Relaxed structures from a DFT study of Fe in place of Ti paired with a vacancy of O at the head-to-tail 90° domain wall on (101) in tetragonal PbTiO3

They can include metastable forms and reference structures, such as a clean host or a free molecule. Learned potentials proposed many of the starting structures, and made any amorphous part.

The defect with the wall at one place (FeO155Pb52Ti51, charge +1, net moment 5 μB), relaxed in r2SCAN+rVV10:
259
Lattice="5.7218 7.7498 0 -5.7218 7.7498 0 2.3966 -0.0001 37.0891" pbc="T T T"
O 1.125 1.94 0.413
O 1.125 5.814 0.413
O 1.125 9.69 0.413
O 1.125 13.564 0.413
O -1.726 5.814 0.47
O 3.996 5.814 0.47
O -1.726 9.688 0.47
O 3.996 9.688 0.47
O -0.275 3.874 1.838
O -0.274 7.749 1.839
O 5.448 7.749 1.838
O -0.275 11.624 1.838
Ti -0.467 1.935 2.091
Ti -0.467 5.81 2.091
Ti -0.467 9.685 2.091
Ti -0.467 13.56 2.091
Pb 2.292 3.87 2.216
Pb -3.429 7.745 2.216
Pb 2.292 7.745 2.216
Pb 2.292 11.62 2.216
O 1.075 1.936 3.272
O -1.785 5.81 3.288
O 1.075 5.81 3.272
O 3.937 5.811 3.288
O -1.785 9.685 3.287
O 1.075 9.685 3.272
O 3.937 9.684 3.288
O 1.075 13.559 3.272
O 2.397 3.871 4.69
O -3.326 7.745 4.689
O 2.396 7.745 4.689
O 2.397 11.62 4.69
Ti -3.578 5.807 4.948
Ti 2.144 5.806 4.948
Ti -3.578 9.682 4.948
Ti 2.144 9.681 4.949
Pb -0.835 7.742 5.049
Pb -0.835 11.619 5.05
Pb -0.835 3.867 5.051
Pb 4.887 7.743 5.051
O 0.839 1.932 6.134
O -2.013 5.808 6.128
O 0.839 5.805 6.134
O 3.709 5.808 6.128
O -2.013 9.681 6.127
O 0.838 9.682 6.133
O 3.708 9.681 6.129
O 0.839 13.556 6.133
O -0.695 3.867 7.549
O -0.693 11.618 7.548
O -0.691 7.742 7.551
O 5.031 7.743 7.552
Ti -0.952 5.804 7.794
Ti 4.771 5.804 7.794
Ti -0.951 9.679 7.792
Ti 4.77 9.679 7.796
Pb 1.789 3.865 7.905
Pb -3.932 7.742 7.906
Pb 1.79 7.739 7.905
Pb 1.79 11.617 7.905
O 0.624 1.933 8.978
O -2.249 5.804 8.99
O 0.624 5.801 8.978
O 3.474 5.805 8.991
O -2.248 9.679 8.988
O 0.626 9.682 8.975
O 3.473 9.676 8.994
O 0.626 13.551 8.976
O 1.95 3.867 10.403
O -3.778 7.741 10.395
O 1.945 7.739 10.393
O 1.952 11.614 10.404
Ti 1.688 1.929 10.645
Ti 1.687 5.801 10.642
Ti 1.69 9.676 10.638
Ti 1.69 13.553 10.642
Pb -1.291 3.866 10.745
Pb -1.296 7.743 10.741
Pb 4.429 7.739 10.744
Pb -1.29 11.611 10.735
O 0.39 1.926 11.841
O -2.455 5.809 11.826
O 0.387 5.801 11.837
O 3.266 5.814 11.83
O -2.456 9.671 11.824
O 0.39 9.677 11.831
O 3.265 9.664 11.834
O 0.389 13.551 11.833
O -1.13 3.862 13.236
O -1.121 11.615 13.221
O -1.12 7.74 13.257
O 4.622 7.737 13.276
Ti -1.366 5.804 13.475
Ti 4.357 5.79 13.468
Ti -1.371 9.684 13.478
Ti 4.351 9.684 13.479
Pb 1.369 3.867 13.618
Pb 1.347 7.734 13.577
Pb -4.354 7.756 13.597
Pb 1.366 11.61 13.586
O 0.222 13.508 14.646
O 0.21 1.962 14.663
O -2.65 5.766 14.695
O 0.197 5.774 14.67
O 3.081 5.801 14.703
O -2.654 9.708 14.688
O 0.208 9.701 14.664
O 3.082 9.666 14.716
O 1.496 7.736 16.01
O -4.234 7.747 16.056
O 1.566 11.578 16.148
O 1.518 3.89 16.153
Pb 3.974 7.712 16.289
Ti 1.252 9.664 16.335
Ti 1.243 13.562 16.329
Ti 1.197 1.929 16.375
Pb -1.733 3.971 16.365
Ti 1.25 5.827 16.366
Pb -1.765 7.781 16.438
Pb -1.762 11.589 16.452
O -0.128 1.884 17.524
O -2.907 5.822 17.495
O -0.07 5.828 17.531
O -2.944 9.658 17.516
O -0.058 9.659 17.504
O -0.066 13.588 17.485
O 2.808 5.973 17.584
O 2.821 9.431 17.61
O 4.018 3.797 18.938
O -1.712 7.761 18.941
O 3.997 11.678 18.966
Ti -1.963 5.889 19.239
Ti 3.723 9.913 19.207
Pb 0.848 3.983 19.343
Fe 3.706 5.625 19.256
Pb 6.598 7.729 19.321
Pb 0.807 7.778 19.323
Ti -1.977 9.661 19.263
Pb 0.738 11.663 19.31
O 5.246 5.992 20.3
O 5.152 9.384 20.265
O 2.376 1.94 20.406
O -0.445 5.836 20.367
O 2.289 5.763 20.45
O -0.425 9.656 20.374
O 2.38 9.712 20.388
O 2.4 13.589 20.388
O 0.807 3.824 21.728
O 0.852 11.664 21.728
O 0.942 7.757 21.821
O 6.73 7.756 21.787
Ti 0.964 5.837 22.028
Ti 0.92 9.716 22.044
Ti 0.956 1.932 22.069
Pb 3.793 7.81 22.137
Ti 0.92 13.59 22.053
Pb 3.797 3.906 22.218
Pb -1.914 7.736 22.214
Pb 3.81 11.678 22.216
O 2.339 1.991 23.226
O 2.325 5.741 23.231
O -0.541 5.818 23.217
O 5.191 5.847 23.214
O 5.187 9.644 23.205
O -0.521 9.706 23.23
O 2.338 9.744 23.196
O 2.341 13.535 23.204
O 3.867 3.889 24.627
O -1.884 7.763 24.619
O 3.8 7.757 24.604
O 3.867 11.63 24.622
Ti -1.654 5.824 24.907
Ti 4.046 5.837 24.904
Ti -1.663 9.705 24.918
Ti 4.05 9.691 24.896
Pb 1.287 3.899 25.034
Pb 1.29 7.769 25.024
Pb 1.293 11.64 25.03
Pb 7.009 7.758 25.05
O 2.527 1.953 26.081
O -0.331 5.828 26.076
O 2.52 5.816 26.078
O 5.381 5.849 26.065
O -0.335 9.692 26.082
O 2.516 9.703 26.066
O 5.378 9.675 26.062
O 2.525 13.567 26.073
O 1.219 3.884 27.502
O 1.228 7.761 27.495
O 6.955 7.761 27.496
O 1.219 11.638 27.496
Ti 1.483 1.951 27.781
Ti 1.478 5.825 27.778
Ti 1.476 9.698 27.773
Ti 1.483 13.572 27.777
Pb 4.454 3.89 27.905
Pb -1.268 7.761 27.906
Pb 4.453 7.762 27.903
Pb 4.453 11.632 27.905
O -0.079 5.825 28.942
O 2.791 5.823 28.949
O 5.645 5.826 28.941
O -0.078 9.697 28.942
O 2.791 9.7 28.942
O 5.644 9.693 28.941
O 2.795 13.569 28.949
O 2.795 1.951 28.952
O 4.361 3.885 30.371
O -1.364 7.759 30.374
O 4.357 7.759 30.375
O 4.361 11.633 30.37
Ti -1.105 5.821 30.646
Ti 4.618 5.822 30.646
Ti -1.105 9.696 30.646
Ti 4.618 9.695 30.647
Pb 1.875 3.884 30.768
Pb 1.874 7.758 30.767
Pb 7.596 7.757 30.769
Pb 1.874 11.631 30.767
O 3.056 1.947 31.814
O 0.21 5.82 31.817
O 3.056 5.82 31.813
O 5.932 5.821 31.817
O 0.21 9.696 31.817
O 3.055 9.697 31.812
O 5.932 9.695 31.817
O 3.055 13.568 31.813
O 1.762 3.881 33.243
O 1.763 7.756 33.241
O 7.486 7.756 33.241
O 1.762 11.631 33.242
Ti 2.008 1.943 33.511
Ti 2.008 5.818 33.511
Ti 2.007 9.692 33.51
Ti 2.007 13.567 33.511
Pb 4.993 3.879 33.621
Pb -0.729 7.754 33.621
Pb 4.993 7.753 33.622
Pb 4.993 11.629 33.622
O 3.325 1.942 34.69
O 0.447 5.818 34.674
O 3.325 5.818 34.69
O 6.169 5.818 34.674
O 0.447 9.692 34.674
O 3.325 9.692 34.69
O 6.169 9.692 34.675
O 3.325 13.566 34.69
O 4.853 3.878 36.087
O -0.87 7.753 36.087
O 4.852 7.753 36.087
O 4.853 11.628 36.087
Pb 2.287 3.874 36.448
Ti -0.691 5.813 36.366
Ti 5.031 5.813 36.366
Pb 2.287 7.749 36.448
Pb 8.009 7.749 36.448
Ti -0.691 9.688 36.365
Ti 5.031 9.688 36.366
Pb 2.287 11.624 36.448

The defect with the wall at one place (FeO155Pb52Ti51, charge +1, net moment 5 μB), relaxed in r2SCAN+rVV10:
259
Lattice="5.7218 7.7498 0 -5.7218 7.7498 0 2.1353 -0.0001 37.0891" pbc="T T T"
O 1.111 1.939 0.408
O 1.111 5.813 0.407
O 1.111 9.688 0.407
O 1.111 13.563 0.407
O -1.74 5.813 0.465
O 3.982 5.813 0.465
O -1.74 9.688 0.465
O 3.982 9.688 0.465
O -0.288 3.875 1.833
O -0.287 7.75 1.833
O 5.435 7.75 1.833
O -0.288 11.625 1.833
Ti -0.479 1.937 2.085
Ti -0.479 5.812 2.085
Ti -0.479 9.687 2.085
Ti -0.479 13.562 2.085
Pb 2.281 3.874 2.209
Pb -3.441 7.749 2.209
Pb 2.281 7.749 2.21
Pb 2.281 11.624 2.21
O 1.063 1.937 3.267
O -1.797 5.812 3.282
O 1.063 5.811 3.267
O 3.925 5.812 3.282
O -1.797 9.687 3.282
O 1.063 9.687 3.267
O 3.925 9.686 3.283
O 1.063 13.561 3.267
O 2.388 3.874 4.684
O -3.335 7.749 4.684
O 2.386 7.748 4.684
O 2.388 11.623 4.685
Ti -3.587 5.811 4.942
Ti 2.135 5.81 4.943
Ti -3.587 9.686 4.942
Ti 2.135 9.685 4.943
Pb -0.844 3.872 5.046
Pb -0.844 7.747 5.044
Pb 4.877 7.748 5.045
Pb -0.844 11.623 5.044
O 0.832 1.936 6.131
O -2.022 5.811 6.123
O 0.832 5.809 6.131
O 3.7 5.812 6.123
O -2.021 9.684 6.122
O 0.831 9.686 6.13
O 3.7 9.684 6.124
O 0.832 13.56 6.13
O -0.704 3.872 7.546
O -0.7 7.747 7.547
O 5.022 7.748 7.548
O -0.702 11.623 7.544
Ti -0.963 1.935 7.793
Ti -0.963 5.809 7.79
Ti -0.961 9.684 7.788
Ti -0.962 13.56 7.791
Pb 1.777 3.87 7.904
Pb -3.944 7.748 7.905
Pb 1.779 7.744 7.903
Pb 1.779 11.624 7.902
O 0.612 1.938 8.979
O -2.259 5.81 8.987
O 0.613 5.806 8.976
O 3.464 5.811 8.988
O -2.258 9.684 8.985
O 0.614 9.687 8.973
O 3.462 9.681 8.99
O 0.614 13.556 8.975
O 1.934 3.872 10.404
O -3.794 7.747 10.396
O 1.929 7.744 10.393
O 1.936 11.62 10.404
Ti 1.668 1.935 10.649
Ti 1.667 5.807 10.643
Ti 1.671 9.682 10.638
Ti 1.67 13.56 10.644
Pb -1.311 3.874 10.744
Pb 4.408 7.744 10.743
Pb -1.316 7.75 10.74
Pb -1.311 11.616 10.735
O 0.374 1.931 11.849
O -2.473 5.814 11.825
O 0.369 5.806 11.84
O 3.248 5.82 11.829
O -2.473 9.676 11.823
O 0.373 9.684 11.833
O 3.248 9.67 11.831
O 0.372 13.559 11.838
O -1.156 3.866 13.24
O -1.147 11.622 13.225
O -1.144 7.746 13.26
O 4.593 7.743 13.28
Ti -1.392 5.81 13.477
Ti 4.326 5.795 13.472
Ti -1.398 9.691 13.483
Ti 4.321 9.69 13.479
Pb 1.339 3.868 13.63
Pb 1.318 7.741 13.583
Pb -4.385 7.761 13.606
Pb 1.334 11.619 13.594
O 0.171 1.965 14.685
O -2.681 5.776 14.692
O 0.166 5.777 14.679
O 3.044 5.801 14.7
O -2.685 9.711 14.687
O 0.177 9.708 14.67
O 3.043 9.674 14.707
O 0.185 13.518 14.661
O 1.464 7.74 16.02
O -4.268 7.755 16.069
O 1.479 3.885 16.169
O 1.53 11.592 16.153
Pb 3.942 7.715 16.284
Ti 1.23 9.67 16.345
Ti 1.205 13.571 16.345
Ti 1.156 1.927 16.396
Pb -1.769 3.978 16.358
Ti 1.22 5.828 16.375
Pb -1.783 7.785 16.433
Pb -1.79 11.594 16.456
O -2.931 5.834 17.492
O -0.099 5.832 17.541
O -2.972 9.656 17.519
O -0.083 9.668 17.514
O -0.097 13.604 17.512
O -0.167 1.859 17.563
O 2.787 5.967 17.581
O 2.809 9.459 17.586
O -1.7 7.763 18.937
O -1.703 11.548 18.937
O -1.732 3.93 18.955
Ti -1.95 5.892 19.218
Ti -1.967 9.659 19.244
Ti 3.789 9.909 19.175
Fe 3.723 5.627 19.252
Pb 6.622 7.729 19.347
Pb 0.841 7.775 19.341
Pb 0.761 11.642 19.323
Pb 0.876 3.994 19.363
O 5.264 5.962 20.337
O 5.225 9.466 20.317
O 2.446 9.677 20.336
O 2.4 1.921 20.385
O -0.432 5.828 20.378
O 2.311 5.782 20.435
O -0.405 9.666 20.383
O 2.416 13.605 20.358
O 0.81 3.835 21.744
O 0.849 11.654 21.738
O 6.679 7.747 21.803
O 0.901 7.76 21.827
Ti 0.725 1.926 22.072
Ti 0.746 5.831 22.065
Pb 3.477 7.79 22.144
Ti 0.708 9.708 22.078
Ti 0.7 13.58 22.064
Pb 3.468 3.892 22.202
Pb -2.237 7.738 22.208
Pb 3.483 11.662 22.198
O 2.209 1.969 23.212
O 2.21 5.753 23.228
O 5.064 5.827 23.248
O 2.23 9.734 23.187
O 5.066 9.657 23.24
O 2.221 13.539 23.198
O -0.647 5.816 23.253
O -0.641 9.706 23.269
O 3.655 3.879 24.639
O -2.086 7.756 24.627
O 3.603 7.752 24.602
O 3.662 11.627 24.628
Ti -1.904 5.817 24.906
Ti 3.798 5.824 24.903
Ti -1.913 9.698 24.919
Ti 3.802 9.689 24.896
Pb 1.023 3.884 25.039
Pb 1.027 7.758 25.041
Pb 6.748 7.755 25.049
Pb 1.03 11.641 25.043
O 2.289 1.943 26.082
O -0.569 5.822 26.082
O 2.286 5.815 26.08
O 5.146 5.836 26.07
O -0.574 9.686 26.09
O 2.283 9.695 26.068
O 5.143 9.671 26.067
O 2.291 13.561 26.075
O 0.971 3.877 27.493
O 0.978 7.754 27.493
O 6.704 7.754 27.493
O 0.971 11.631 27.489
Ti 1.223 1.943 27.779
Ti 1.219 5.816 27.776
Ti 1.217 9.692 27.772
Ti 1.223 13.567 27.776
Pb 4.193 3.883 27.898
Pb -1.529 7.754 27.898
Pb 4.192 7.755 27.895
Pb 4.191 11.626 27.897
O 2.537 1.944 28.948
O -0.333 5.817 28.941
O 2.535 5.814 28.946
O 5.39 5.818 28.939
O -0.331 9.692 28.942
O 2.535 9.694 28.939
O 5.389 9.688 28.939
O 2.538 13.563 28.945
O 4.097 3.879 30.368
O -1.626 7.753 30.369
O 4.094 7.753 30.367
O 4.097 11.627 30.366
Ti -1.371 5.815 30.641
Ti 4.351 5.816 30.641
Ti -1.371 9.691 30.642
Ti 4.351 9.69 30.641
Pb 1.608 3.879 30.763
Pb 1.607 7.752 30.762
Pb 7.33 7.753 30.764
Pb 1.607 11.626 30.762
O 2.789 1.941 31.809
O -0.058 5.815 31.813
O 2.788 5.815 31.808
O 5.664 5.816 31.813
O -0.058 9.69 31.814
O 2.788 9.691 31.807
O 5.664 9.689 31.813
O 2.788 13.564 31.808
O 1.491 3.877 33.236
O 1.491 7.752 33.235
O 7.214 7.752 33.236
O 1.491 11.627 33.236
Ti 1.735 1.939 33.505
Ti 1.734 5.814 33.504
Ti 1.734 9.689 33.504
Ti 1.734 13.564 33.504
Pb 4.72 3.876 33.615
Pb -1.002 7.751 33.615
Pb 4.72 7.751 33.615
Pb 4.72 11.626 33.615
O 3.052 1.939 34.685
O 0.175 5.814 34.669
O 3.051 5.814 34.685
O 5.897 5.814 34.669
O 0.175 9.689 34.669
O 3.051 9.689 34.684
O 5.897 9.689 34.669
O 3.052 13.563 34.684
O 4.578 3.876 36.081
O -1.145 7.751 36.081
O 4.577 7.751 36.081
O 4.578 11.626 36.081
Pb 2.012 3.875 36.441
Ti -0.966 5.813 36.359
Ti 4.756 5.813 36.359
Pb 2.012 7.75 36.441
Pb 7.734 7.75 36.441
Ti -0.966 9.688 36.359
Ti 4.756 9.688 36.359
Pb 2.012 11.625 36.441

The defect with the wall at one place (FeO155Pb52Ti51, charge +1, net moment 5 μB), relaxed in r2SCAN+rVV10:
259
Lattice="5.7218 7.7498 0 -5.7218 7.7498 0 2.6089 -0.0001 37.0891" pbc="T T T"
O 1.323 1.939 0.413
O 1.323 5.813 0.413
O 1.323 9.689 0.413
O 1.323 13.563 0.413
O -1.529 5.813 0.469
O 4.193 5.813 0.469
O -1.528 9.688 0.469
O 4.193 9.688 0.47
O -0.074 3.874 1.837
O -0.073 7.749 1.837
O 5.649 7.749 1.837
O -0.074 11.624 1.836
Ti -0.266 1.936 2.084
Ti -0.266 5.811 2.084
Ti -0.266 9.686 2.084
Ti -0.266 13.561 2.084
Pb 2.494 3.872 2.206
Pb -3.228 7.747 2.206
Pb 2.494 7.747 2.207
Pb 2.494 11.622 2.207
O 1.278 1.937 3.268
O -1.582 5.811 3.285
O 1.278 5.811 3.268
O 4.14 5.812 3.285
O -1.582 9.686 3.284
O 1.278 9.687 3.268
O 4.14 9.686 3.285
O 1.278 13.56 3.268
O 2.605 3.873 4.685
O -3.118 7.747 4.684
O 2.603 7.747 4.685
O 2.604 11.622 4.686
Ti -3.372 5.809 4.939
Ti 2.35 5.809 4.939
Ti -3.372 9.684 4.939
Ti 2.349 9.684 4.94
Pb -0.63 3.87 5.039
Pb -0.63 7.745 5.038
Pb 5.091 7.746 5.039
Pb -0.629 11.622 5.038
O 1.049 1.935 6.13
O -1.805 5.81 6.121
O 1.048 5.808 6.13
O 3.916 5.811 6.122
O -1.805 9.683 6.12
O 1.047 9.685 6.13
O 3.916 9.683 6.123
O 1.048 13.559 6.13
O -0.488 3.87 7.544
O -0.484 7.745 7.546
O 5.238 7.746 7.548
O -0.487 11.621 7.543
Ti -0.751 1.933 7.788
Ti -0.75 5.807 7.785
Ti -0.748 9.682 7.783
Ti -0.75 13.558 7.786
Pb 1.989 3.868 7.895
Pb -3.732 7.746 7.896
Pb 1.991 7.743 7.896
Pb 1.99 11.621 7.895
O 0.826 1.937 8.973
O -2.045 5.808 8.985
O 0.826 5.803 8.973
O 3.678 5.809 8.985
O -2.044 9.681 8.983
O 0.828 9.686 8.971
O 3.677 9.68 8.989
O 0.828 13.553 8.972
O 2.145 3.87 10.402
O -3.584 7.745 10.392
O 2.138 7.743 10.391
O 2.147 11.618 10.404
Ti 1.874 1.932 10.64
Ti 1.873 5.805 10.637
Ti 1.876 9.68 10.635
Ti 1.876 13.558 10.638
Pb -1.106 3.87 10.736
Pb -1.111 7.746 10.728
Pb 4.614 7.744 10.737
Pb -1.105 11.616 10.726
O 0.579 1.929 11.839
O -2.267 5.814 11.821
O 0.576 5.804 11.836
O 3.455 5.819 11.824
O -2.267 9.672 11.819
O 0.578 9.681 11.831
O 3.453 9.665 11.83
O 0.578 13.555 11.834
O -0.956 3.865 13.235
O -0.946 11.619 13.22
O -0.94 7.744 13.259
O 4.798 7.741 13.281
Ti -1.196 5.809 13.47
Ti 4.526 5.794 13.466
Ti -1.2 9.687 13.472
Ti 4.52 9.689 13.478
Pb 1.536 3.867 13.612
Pb 1.517 7.738 13.572
Pb -4.188 7.76 13.598
Pb 1.532 11.62 13.583
O 0.378 1.966 14.667
O -2.482 5.77 14.691
O 0.364 5.771 14.671
O 3.243 5.803 14.693
O -2.485 9.71 14.681
O 0.375 9.711 14.667
O 3.246 9.672 14.712
O 0.387 13.51 14.655
O 1.649 7.739 16.008
O -4.077 7.749 16.061
O 1.68 3.889 16.159
O 1.725 11.585 16.16
Pb 4.14 7.719 16.271
Ti 1.413 9.67 16.334
Ti 1.403 13.568 16.341
Ti 1.359 1.932 16.383
Pb -1.565 3.995 16.351
Ti 1.414 5.83 16.362
Pb -1.601 7.784 16.435
Pb -1.597 11.572 16.431
O 0.022 1.885 17.527
O -2.743 5.827 17.501
O 0.094 5.826 17.538
O -2.778 9.656 17.514
O 0.102 9.661 17.511
O 0.085 13.605 17.497
O 2.97 5.976 17.569
O 2.979 9.424 17.604
O -1.506 7.759 18.935
O -1.513 11.551 18.916
O -1.525 3.926 18.952
Fe 3.965 5.638 19.195
Ti -1.717 5.891 19.236
Ti 3.949 9.911 19.163
Pb 1.114 3.996 19.338
Pb 6.845 7.73 19.31
Pb 1.059 7.783 19.309
Ti -1.729 9.664 19.256
Pb 0.983 11.672 19.314
O 5.328 9.327 20.216
O 5.448 6.016 20.278
O 2.603 1.934 20.409
O -0.228 5.821 20.358
O 2.526 5.789 20.402
O -0.22 9.674 20.362
O 2.586 9.71 20.368
O 2.627 13.591 20.398
O 1.129 3.83 21.738
O 1.156 11.666 21.735
O 1.199 7.761 21.814
O 6.971 7.76 21.808
Ti 1.413 5.827 22.026
Ti 1.39 9.709 22.034
Ti 1.427 1.931 22.092
Pb 4.381 7.76 22.101
Ti 1.406 13.585 22.073
Pb 4.36 3.901 22.224
Pb -1.328 7.753 22.216
Pb 4.36 11.657 22.226
O -0.157 5.804 23.216
O 2.707 5.771 23.234
O 5.585 5.829 23.218
O -0.144 9.717 23.22
O 2.703 9.735 23.218
O 5.574 9.668 23.202
O 2.727 13.542 23.243
O 2.733 1.978 23.264
O 4.29 3.889 24.647
O -1.43 7.759 24.645
O 4.261 7.755 24.648
O 4.29 11.626 24.641
Ti -1.188 5.818 24.929
Ti 4.527 5.837 24.925
Ti -1.191 9.702 24.933
Ti 4.528 9.679 24.915
Pb 1.787 7.76 25.03
Pb 1.78 11.623 25.047
Pb 1.779 3.899 25.053
Pb -3.94 7.753 25.069
O 2.983 1.946 26.101
O 0.129 5.816 26.094
O 2.972 5.815 26.091
O 5.844 5.836 26.091
O 0.128 9.698 26.096
O 2.971 9.697 26.084
O 5.843 9.68 26.083
O 2.98 13.568 26.095
O 1.674 3.88 27.522
O 1.676 7.756 27.512
O 7.403 7.756 27.519
O 1.674 11.633 27.519
Ti 1.935 1.946 27.794
Ti 1.929 5.822 27.788
Ti 1.928 9.691 27.784
Ti 1.933 13.566 27.792
Pb -0.816 3.877 27.913
Pb -0.814 7.756 27.913
Pb 4.906 7.757 27.913
Pb -0.815 11.634 27.914
O 3.242 1.945 28.971
O 0.365 5.82 28.953
O 3.239 5.821 28.964
O 6.089 5.82 28.956
O 0.366 9.692 28.953
O 3.239 9.692 28.959
O 6.088 9.691 28.954
O 3.241 13.565 28.968
O 4.792 3.881 30.381
O -0.931 7.755 30.383
O 4.791 7.755 30.384
O 4.792 11.629 30.38
Ti -0.678 5.816 30.65
Ti -0.677 9.692 30.649
Ti 5.046 5.818 30.652
Ti 5.046 9.691 30.651
Pb 2.303 3.88 30.769
Pb -3.419 7.753 30.77
Pb 2.302 7.754 30.768
Pb 2.302 11.627 30.768
O 3.481 1.943 31.821
O 0.635 5.816 31.825
O 3.48 5.816 31.82
O 6.357 5.817 31.827
O 0.635 9.692 31.825
O 3.48 9.693 31.819
O 6.358 9.692 31.826
O 3.481 13.565 31.82
O 2.178 3.878 33.246
O 2.178 7.753 33.245
O 7.901 7.753 33.246
O 2.178 11.628 33.246
Ti 2.422 1.94 33.509
Ti 2.422 5.815 33.509
Ti 2.422 9.69 33.509
Ti 2.422 13.564 33.509
Pb -0.314 3.877 33.618
Pb -0.314 7.752 33.617
Pb 5.408 7.752 33.619
Pb -0.314 11.626 33.618
O 3.737 1.94 34.694
O 0.86 5.816 34.676
O 3.737 5.815 34.694
O 6.582 5.815 34.676
O 0.86 9.689 34.675
O 3.737 9.69 34.693
O 6.582 9.69 34.676
O 3.737 13.564 34.694
O 5.262 3.876 36.087
O -0.461 7.751 36.087
O 5.261 7.751 36.087
O 5.262 11.626 36.087
Pb 2.699 3.874 36.441
Ti -0.28 5.813 36.362
Ti 5.442 5.813 36.362
Pb -3.023 7.749 36.44
Pb 2.699 7.749 36.441
Ti -0.28 9.688 36.362
Ti 5.442 9.688 36.362
Pb 2.699 11.624 36.441
